Relaxed point defects in Mo3Zn2N (P4132)

Each is one defect in a periodic cell, named by the atoms that it adds and removes. Nearby atoms may have rearranged, and its site needn't be the most stable one. Unless it was free, the lattice is the bulk crystal's, which may come from another functional.

One interstitial Zn atom (Mo48N16Zn33), relaxed in r2SCAN with the lattice free:
97
Lattice="6.7987 6.7989 6.8487 -6.7787 6.7653 -6.8351 -6.7828 6.779 6.8527" pbc="T T T"
Zn -5.498 5.553 -4.56
N -4.289 9.292 -4.236
Mo -5.921 8.175 -3.657
Zn -3.851 6.264 -2.928
Mo -4.717 10.474 -2.529
Zn -8.893 11.369 -2.162
Mo -7.047 9.278 -1.399
Zn -4.649 7.912 -1.223
Zn -2.356 11.368 -1.117
Mo -1.962 7.026 -0.945
N -5.923 10.962 -0.846
Zn -2.871 2.914 -0.459
Zn -9.67 9.701 -0.464
Mo -4.165 5.351 -0.298
Zn -3.026 9.387 -0.292
Mo -11.014 12.154 -0.242
Mo -4.438 12.206 -0.087
Mo -0.815 4.796 0.311
Mo -7.566 11.621 0.35
Zn -6.282 7.278 0.492
Zn -13.01 14.031 0.541
Mo -0.566 11.649 0.562
N -2.466 5.963 0.851
N -9.305 12.725 0.891
N -2.518 12.665 0.876
Mo -5.416 9.89 0.963
Zn -7.999 9.019 1.222
Zn -1.215 2.183 1.274
Zn -1.151 8.978 1.251
Mo -3.666 14.389 1.443
Mo -10.384 14.484 1.407
Mo -3.662 7.558 1.498
Mo -3.07 4.299 2.027
Mo -9.86 10.985 2.005
Mo -3.079 11.014 2.053
Zn -5.491 5.627 2.171
Zn 1.25 5.578 2.205
Zn -5.584 12.352 2.296
Mo -1.384 6.472 2.645
N -4.234 9.29 2.608
N 2.555 9.356 2.608
Mo -1.346 13.289 2.561
Mo -8.199 13.277 2.651
Zn -0.442 3.868 2.956
Zn -7.263 10.642 2.969
Zn -0.433 10.646 3.041
Mo -5.982 8.161 3.144
Mo 0.879 8.188 3.138
Mo -5.789 14.94 3.214
Mo -2.494 8.768 3.713
Mo -9.437 15.502 3.847
Mo -2.558 15.555 3.769
Zn -3.833 13.094 3.931
Zn -3.882 6.273 3.968
Zn 2.985 6.296 3.951
N -0.797 7.631 4.311
Mo -4.78 10.457 4.275
N -0.868 14.408 4.299
N -7.575 14.479 4.274
Mo 2.058 10.452 4.368
Mo -4.67 17.227 4.375
Zn -8.934 11.354 4.659
Zn -2.154 11.42 4.661
Mo -6.481 12.699 4.836
Mo 0.349 5.933 4.85
Mo 0.309 12.752 4.875
Mo -7.133 16.242 5.32
Mo -7.085 9.301 5.428
Mo -0.249 9.333 5.45
Zn -4.627 7.978 5.607
Zn 2.226 7.986 5.644
Zn -4.589 14.795 5.666
Mo -1.995 7.039 5.957
N -5.929 11.002 5.977
N 0.873 11.062 6.009
N -5.891 17.798 6.018
Mo -1.94 13.898 6.071
Mo 4.897 7.165 6.154
Zn -2.893 9.636 6.242
Mo -4.24 12.188 6.529
Mo -0.854 11.566 7.126
Zn -6.292 14.033 7.336
Zn 0.473 7.311 7.375
Mo 1.481 9.88 7.63
Mo -5.423 9.828 7.678
N -2.556 12.731 7.68
Mo -5.356 16.65 7.722
Zn -1.213 8.97 8.076
Mo -3.652 14.485 8.267
Mo -3.264 10.862 8.498
Mo -1.321 13.401 9.248
N 2.604 9.381 9.393
Zn -0.064 10.573 9.594
Zn -1.968 11.293 10.485
Mo -2.509 15.533 10.602
N -0.88 14.343 11.155
Mo 0.168 12.612 11.661
